Relaxed structures from a DFT study of Hf on Zr's site at the I2 stacking fault on (0001) in Zr (P63/mmc)

They can include metastable forms and reference structures, such as a clean host or a free molecule. Learned potentials proposed many of the starting structures, and made any amorphous part.

A guest at one site (HfZr119), relaxed in r2SCAN:
120
Lattice="9.7341 -5.62 0 0 11.24 0 -1.6224 -0.9367 25.819" pbc="T T T"
Zr 6.489 -3.749 2.558
Zr 1.622 -0.939 2.56
Zr 4.865 -0.936 2.557
Zr 8.108 -0.939 2.557
Zr -0.002 1.874 2.56
Zr 3.241 1.871 2.558
Zr 6.489 1.871 2.557
Zr 1.622 4.681 2.557
Zr 4.865 4.684 2.557
Zr 8.108 4.681 2.56
Zr -0.002 7.494 2.558
Zr 3.241 7.491 2.557
Zr 4.863 -2.811 5.127
Zr 8.109 -2.812 5.132
Zr -0.003 -0.002 5.126
Zr 3.242 -0.002 5.132
Zr 6.486 -0.002 5.132
Zr 1.619 2.808 5.132
Zr 4.866 2.809 5.127
Zr 8.109 2.808 5.132
Zr -0.003 5.617 5.127
Zr 3.242 5.618 5.132
Zr 6.486 5.618 5.132
Zr 1.619 8.428 5.132
Zr 6.475 -3.746 7.715
Zr 1.603 -0.934 7.73
Zr 4.857 -0.942 7.718
Zr 8.107 -0.943 7.718
Zr -0.007 1.855 7.73
Zr 3.246 1.874 7.715
Zr 6.483 1.873 7.718
Zr 1.612 4.677 7.718
Zr 4.863 4.678 7.718
Zr 8.116 4.686 7.73
Zr -0.007 7.481 7.715
Zr 3.237 7.493 7.718
Zr 4.859 -2.813 10.306
Zr 8.115 -2.831 10.304
Hf -0.006 -0.004 10.306
Zr 3.219 -0.003 10.303
Zr 6.483 -0.004 10.302
Zr 1.607 2.789 10.303
Zr 4.863 2.808 10.306
Zr 8.116 2.823 10.304
Zr -0.007 5.614 10.306
Zr 3.238 5.616 10.302
Zr 6.503 5.617 10.304
Zr 1.606 8.443 10.304
Zr 8.126 -4.684 12.885
Zr 3.256 -1.872 12.898
Zr 6.498 -1.869 12.891
Zr 1.62 0.935 12.884
Zr 4.873 0.939 12.891
Zr 8.117 0.942 12.891
Zr 6.492 3.748 12.898
Zr 0.007 3.756 12.898
Zr 3.249 3.751 12.891
Zr 1.631 6.562 12.891
Zr 4.874 6.558 12.891
Zr 0.007 9.38 12.885
Zr 6.497 -3.743 15.477
Zr 1.63 -0.933 15.483
Zr 4.875 -0.933 15.481
Zr 8.119 -0.931 15.481
Zr 0.007 1.878 15.483
Zr 3.251 1.877 15.477
Zr 6.496 1.877 15.481
Zr 1.63 4.689 15.481
Zr 4.873 4.687 15.481
Zr 8.118 4.687 15.483
Zr 0.007 7.498 15.477
Zr 3.253 7.497 15.481
Zr 8.114 -4.681 18.066
Zr 3.248 -1.872 18.07
Zr 6.493 -1.872 18.067
Zr 1.626 0.939 18.067
Zr 4.869 0.939 18.067
Zr 8.115 0.939 18.067
Zr 0.003 3.749 18.07
Zr 3.248 3.748 18.067
Zr 6.492 3.748 18.07
Zr 1.625 6.559 18.067
Zr 4.871 6.558 18.067
Zr 0.003 9.368 18.066
Zr 6.492 -3.746 20.64
Zr 1.624 -0.935 20.641
Zr 4.87 -0.935 20.641
Zr 8.114 -0.935 20.641
Zr 0.002 1.874 20.641
Zr 3.247 1.874 20.64
Zr 6.492 1.874 20.642
Zr 1.625 4.685 20.641
Zr 4.869 4.685 20.642
Zr 8.114 4.685 20.641
Zr 0.002 7.495 20.64
Zr 3.247 7.494 20.641
Zr 8.111 -4.684 23.22
Zr 3.244 -1.874 23.221
Zr 6.49 -1.874 23.22
Zr 1.622 0.937 23.22
Zr 4.867 0.937 23.22
Zr 8.112 0.936 23.22
Zr -0.001 3.746 23.221
Zr 3.245 3.746 23.22
Zr 6.49 3.747 23.221
Zr 1.622 6.557 23.22
Zr 4.867 6.557 23.22
Zr -0.001 9.367 23.22
Zr 6.49 -3.747 25.797
Zr 1.622 -0.937 25.797
Zr 4.867 -0.937 25.797
Zr 8.112 -0.936 25.798
Zr 0 1.873 25.797
Zr 3.245 1.873 25.798
Zr 6.49 1.874 25.797
Zr 1.623 4.683 25.797
Zr 4.867 4.683 25.797
Zr 8.112 4.683 25.799
Zr 0 7.494 25.797
Zr 3.245 7.493 25.798

A guest at one site (HfZr119), relaxed in r2SCAN:
120
Lattice="9.7341 -5.62 0 0 11.24 0 -1.6224 -0.9367 25.819" pbc="T T T"
Zr 6.488 -3.748 2.559
Zr 1.622 -0.936 2.56
Zr 4.863 -0.936 2.56
Zr 8.11 -0.938 2.557
Zr 0 1.873 2.56
Zr 3.242 1.872 2.557
Zr 6.485 1.873 2.56
Zr 1.621 4.68 2.56
Zr 4.865 4.68 2.56
Zr 8.109 4.682 2.557
Zr -0.002 7.492 2.559
Zr 3.243 7.493 2.557
Zr 4.863 -2.809 5.13
Zr 8.112 -2.812 5.13
Zr -0.008 -0.005 5.13
Zr 3.242 0.009 5.143
Zr 6.492 -0.005 5.13
Zr 1.629 2.803 5.143
Zr 4.855 2.803 5.142
Zr 8.106 2.808 5.13
Zr -0.001 5.616 5.13
Zr 3.242 5.624 5.13
Zr 6.485 5.616 5.13
Zr 1.621 8.431 5.13
Zr 6.483 -3.751 7.716
Zr 1.617 -0.93 7.716
Zr 4.859 -0.93 7.716
Zr 8.107 -0.942 7.718
Zr 0.003 1.865 7.716
Hf 3.238 1.87 7.716
Zr 6.473 1.865 7.716
Zr 1.624 4.673 7.716
Zr 4.852 4.673 7.716
Zr 8.102 4.678 7.718
Zr -0.007 7.489 7.716
Zr 3.238 7.492 7.718
Zr 4.862 -2.81 10.303
Zr 8.108 -2.816 10.303
Zr -0.01 -0.006 10.306
Zr 3.238 0.008 10.291
Zr 6.487 -0.006 10.306
Zr 1.626 2.801 10.291
Zr 4.851 2.801 10.29
Zr 8.103 2.803 10.303
Zr -0.002 5.616 10.303
Zr 3.238 5.62 10.306
Zr 6.479 5.616 10.303
Zr 1.615 8.43 10.303
Zr 8.116 -4.681 12.894
Zr 3.251 -1.868 12.89
Zr 6.498 -1.87 12.894
Zr 1.629 0.94 12.891
Zr 4.873 0.94 12.891
Zr 8.12 0.939 12.894
Zr 0.008 3.749 12.89
Zr 3.251 3.75 12.891
Zr 6.494 3.749 12.89
Zr 1.629 6.563 12.894
Zr 4.873 6.563 12.894
Zr 0.004 9.369 12.894
Zr 6.496 -3.743 15.482
Zr 1.629 -0.933 15.479
Zr 4.874 -0.932 15.479
Zr 8.12 -0.933 15.48
Zr 0.007 1.877 15.479
Zr 3.251 1.877 15.48
Zr 6.496 1.877 15.479
Zr 1.63 4.687 15.479
Zr 4.874 4.687 15.479
Zr 8.117 4.687 15.48
Zr 0.007 7.497 15.482
Zr 3.252 7.499 15.48
Zr 8.115 -4.682 18.069
Zr 3.247 -1.871 18.068
Zr 6.492 -1.872 18.069
Zr 1.625 0.938 18.068
Zr 4.87 0.938 18.068
Zr 8.114 0.938 18.068
Zr 0.003 3.748 18.068
Zr 3.248 3.748 18.068
Zr 6.492 3.748 18.068
Zr 1.625 6.558 18.069
Zr 4.87 6.558 18.068
Zr 0.003 9.368 18.069
Zr 6.491 -3.746 20.642
Zr 1.624 -0.935 20.642
Zr 4.869 -0.935 20.642
Zr 8.114 -0.936 20.642
Zr 0.002 1.874 20.642
Zr 3.247 1.875 20.642
Zr 6.491 1.874 20.641
Zr 1.624 4.685 20.642
Zr 4.869 4.684 20.641
Zr 8.114 4.684 20.642
Zr 0.002 7.495 20.642
Zr 3.247 7.495 20.642
Zr 8.112 -4.684 23.221
Zr 3.244 -1.874 23.221
Zr 6.489 -1.874 23.221
Zr 1.622 0.937 23.222
Zr 4.867 0.936 23.221
Zr 8.111 0.936 23.221
Zr 0 3.746 23.221
Zr 3.244 3.746 23.221
Zr 6.489 3.747 23.221
Zr 1.622 6.556 23.221
Zr 4.867 6.556 23.221
Zr 0 9.367 23.221
Zr 3.246 -3.746 25.798
Zr 6.49 -3.747 25.798
Zr -1.621 -0.936 25.798
Zr 1.623 -0.937 25.8
Zr 4.866 -0.936 25.798
Zr 0 1.874 25.8
Zr 3.246 1.874 25.8
Zr 6.49 1.873 25.798
Zr -1.621 4.684 25.798
Zr 1.623 4.682 25.798
Zr 4.867 4.684 25.798
Zr 0 7.494 25.798

A guest at one site (HfZr119), relaxed in r2SCAN:
120
Lattice="9.7341 -5.62 0 0 11.24 0 -1.6224 -0.9367 25.819" pbc="T T T"
Zr 6.487 -3.748 2.557
Zr 1.624 -0.927 2.557
Zr 4.862 -0.927 2.557
Zr 8.112 -0.939 2.557
Zr 0.009 1.869 2.557
Hf 3.243 1.872 2.556
Zr 6.476 1.87 2.557
Zr 1.628 4.674 2.557
Zr 4.857 4.674 2.557
Zr 8.108 4.681 2.557
Zr -0.002 7.492 2.557
Zr 3.243 7.494 2.557
Zr 4.864 -2.807 5.128
Zr 8.113 -2.813 5.128
Zr -0.008 -0.005 5.129
Zr 3.242 0.01 5.118
Zr 6.492 -0.005 5.13
Zr 1.629 2.803 5.118
Zr 4.855 2.803 5.118
Zr 8.105 2.807 5.128
Zr 0.001 5.616 5.128
Zr 3.242 5.624 5.13
Zr 6.483 5.616 5.128
Zr 1.62 8.433 5.128
Zr 6.483 -3.751 7.714
Zr 1.617 -0.939 7.715
Zr 4.858 -0.939 7.715
Zr 8.105 -0.941 7.716
Zr -0.005 1.87 7.715
Zr 3.238 1.869 7.719
Zr 6.481 1.87 7.715
Zr 1.616 4.677 7.715
Zr 4.86 4.677 7.715
Zr 8.104 4.679 7.716
Zr -0.007 7.489 7.714
Zr 3.238 7.49 7.716
Zr 4.861 -2.814 10.303
Zr 8.106 -2.814 10.303
Zr -0.005 -0.003 10.303
Zr 3.239 -0.004 10.302
Zr 6.483 -0.003 10.303
Zr 1.616 2.807 10.302
Zr 4.862 2.807 10.302
Zr 8.106 2.806 10.303
Zr -0.006 5.617 10.303
Zr 3.238 5.616 10.303
Zr 6.483 5.617 10.303
Zr 1.616 8.426 10.303
Zr 8.118 -4.68 12.893
Zr 3.251 -1.87 12.893
Zr 6.496 -1.87 12.893
Zr 1.628 0.94 12.894
Zr 4.873 0.94 12.893
Zr 8.118 0.94 12.893
Zr 0.006 3.75 12.893
Zr 3.251 3.75 12.893
Zr 6.496 3.75 12.893
Zr 1.629 6.56 12.893
Zr 4.873 6.56 12.893
Zr 0.006 9.37 12.893
Zr 6.496 -3.743 15.481
Zr 1.629 -0.933 15.481
Zr 4.874 -0.933 15.481
Zr 8.119 -0.933 15.481
Zr 0.007 1.877 15.481
Zr 3.252 1.877 15.481
Zr 6.496 1.877 15.481
Zr 1.629 4.687 15.481
Zr 4.874 4.687 15.481
Zr 8.119 4.687 15.481
Zr 0.007 7.497 15.481
Zr 3.252 7.497 15.481
Zr 8.115 -4.682 18.07
Zr 3.247 -1.872 18.069
Zr 6.492 -1.872 18.07
Zr 1.625 0.938 18.07
Zr 4.87 0.938 18.07
Zr 8.114 0.938 18.069
Zr 0.003 3.748 18.069
Zr 3.248 3.748 18.07
Zr 6.492 3.748 18.07
Zr 1.625 6.558 18.07
Zr 4.87 6.558 18.069
Zr 0.003 9.368 18.07
Zr 6.492 -3.746 20.643
Zr 1.624 -0.936 20.644
Zr 4.868 -0.935 20.643
Zr 8.114 -0.935 20.643
Zr 0.001 1.875 20.644
Zr 3.247 1.875 20.644
Zr 6.491 1.874 20.643
Zr 1.624 4.683 20.643
Zr 4.868 4.685 20.643
Zr 8.115 4.685 20.643
Zr 0.001 7.495 20.643
Zr 3.247 7.495 20.643
Zr 8.113 -4.683 23.223
Zr 3.243 -1.872 23.223
Zr 6.49 -1.874 23.221
Zr 1.622 0.936 23.219
Zr 4.865 0.937 23.223
Zr 8.111 0.937 23.223
Zr 0 3.744 23.223
Zr 3.244 3.745 23.223
Zr 6.488 3.746 23.221
Zr 1.622 6.557 23.221
Zr 4.867 6.556 23.223
Zr 0.001 9.368 23.223
Zr 3.244 -3.743 25.798
Zr 6.493 -3.748 25.798
Zr 1.623 -0.926 25.808
Zr 4.872 -0.939 25.797
Zr 0.009 1.868 25.808
Zr 3.236 1.868 25.808
Zr 6.486 1.872 25.799
Zr -1.619 4.681 25.798
Zr 1.623 4.689 25.797
Zr 4.864 4.681 25.799
Zr 8.107 4.681 25.797
Zr 0.001 7.497 25.798

A guest at one site (HfZr119), relaxed in r2SCAN:
120
Lattice="9.7341 -5.62 0 0 11.24 0 -1.6224 -0.9367 25.819" pbc="T T T"
Zr 1.611 -0.932 2.546
Zr -0.002 1.861 2.546
Zr 8.119 4.688 2.546
Zr 6.483 -3.745 2.557
Zr 4.861 -0.937 2.556
Zr 8.111 -0.942 2.556
Zr 3.248 1.875 2.557
Zr 6.49 1.875 2.555
Zr 1.619 4.678 2.556
Zr 4.869 4.683 2.555
Zr -0.002 7.487 2.557
Zr 3.24 7.495 2.556
Zr 4.864 -2.811 5.13
Zr 8.111 -2.813 5.127
Zr -0.002 -0.001 5.131
Zr 3.24 -0.002 5.127
Zr 6.487 -0.002 5.127
Zr 1.618 2.807 5.127
Zr 4.865 2.809 5.13
Zr 8.109 2.811 5.127
Zr -0.003 5.618 5.13
Zr 3.242 5.618 5.127
Zr 6.489 5.618 5.127
Zr 1.619 8.431 5.127
Zr 6.484 -3.751 7.716
Zr 1.616 -0.941 7.715
Zr 4.86 -0.94 7.716
Zr 8.104 -0.941 7.716
Zr -0.007 1.87 7.715
Zr 3.237 1.869 7.716
Zr 6.483 1.869 7.716
Zr 1.616 4.679 7.716
Zr 4.86 4.68 7.716
Zr 8.104 4.679 7.715
Zr -0.007 7.491 7.716
Zr 3.237 7.489 7.716
Zr 4.861 -2.814 10.304
Zr 8.106 -2.813 10.304
Zr -0.006 -0.004 10.304
Zr 3.239 -0.004 10.304
Zr 6.483 -0.004 10.304
Zr 1.616 2.806 10.304
Zr 4.861 2.806 10.303
Zr 8.106 2.806 10.304
Zr -0.006 5.616 10.304
Zr 3.239 5.616 10.304
Zr 6.483 5.616 10.304
Zr 1.616 8.426 10.304
Zr 8.118 -4.68 12.894
Zr 3.251 -1.87 12.894
Zr 6.496 -1.87 12.894
Zr 1.628 0.94 12.894
Zr 4.873 0.94 12.894
Zr 8.118 0.94 12.894
Zr 0.006 3.75 12.894
Zr 3.251 3.75 12.894
Zr 6.495 3.75 12.894
Zr 1.629 6.56 12.894
Zr 4.873 6.56 12.894
Zr 0.006 9.37 12.894
Zr 6.496 -3.743 15.482
Zr 1.629 -0.933 15.482
Zr 4.874 -0.932 15.482
Zr 8.119 -0.933 15.482
Zr 0.007 1.877 15.482
Zr 3.252 1.877 15.482
Zr 6.496 1.877 15.482
Zr 1.63 4.687 15.482
Zr 4.874 4.687 15.482
Zr 8.118 4.687 15.482
Zr 0.007 7.497 15.482
Zr 3.252 7.497 15.482
Zr 8.115 -4.681 18.071
Zr 3.247 -1.871 18.07
Zr 6.491 -1.872 18.07
Zr 1.624 0.938 18.07
Zr 4.87 0.938 18.07
Zr 8.114 0.939 18.07
Zr 0.003 3.748 18.07
Zr 3.247 3.749 18.07
Zr 6.491 3.748 18.071
Zr 1.624 6.558 18.07
Zr 4.871 6.558 18.07
Zr 0.004 9.368 18.071
Zr 6.493 -3.747 20.644
Zr 1.623 -0.936 20.644
Zr 4.869 -0.936 20.644
Zr 8.114 -0.936 20.642
Zr 0 1.873 20.644
Zr 3.247 1.875 20.642
Zr 6.492 1.876 20.644
Zr 1.624 4.684 20.644
Zr 4.871 4.684 20.644
Zr 8.114 4.685 20.64
Zr 0.002 7.497 20.644
Zr 3.246 7.495 20.642
Zr 8.111 -4.694 23.231
Zr 3.241 -1.873 23.222
Zr 6.49 -1.877 23.222
Zr 1.627 0.939 23.221
Zr 4.87 0.939 23.222
Zr 8.111 0.931 23.221
Zr -0.001 3.743 23.222
Zr 3.248 3.748 23.222
Zr 6.498 3.752 23.231
Zr 1.619 6.559 23.222
Zr 4.862 6.559 23.221
Zr -0.01 9.372 23.231
Zr 6.493 -3.757 25.797
Zr 1.612 -0.934 25.797
Zr 4.867 -0.937 25.797
Zr 8.112 -0.938 25.797
Zr -0.003 1.863 25.797
Zr 3.247 1.874 25.797
Zr 6.498 1.882 25.797
Zr 1.623 4.684 25.797
Zr 4.879 4.686 25.797
Hf 8.112 4.683 25.797
Zr -0.007 7.502 25.797
Zr 3.244 7.494 25.797
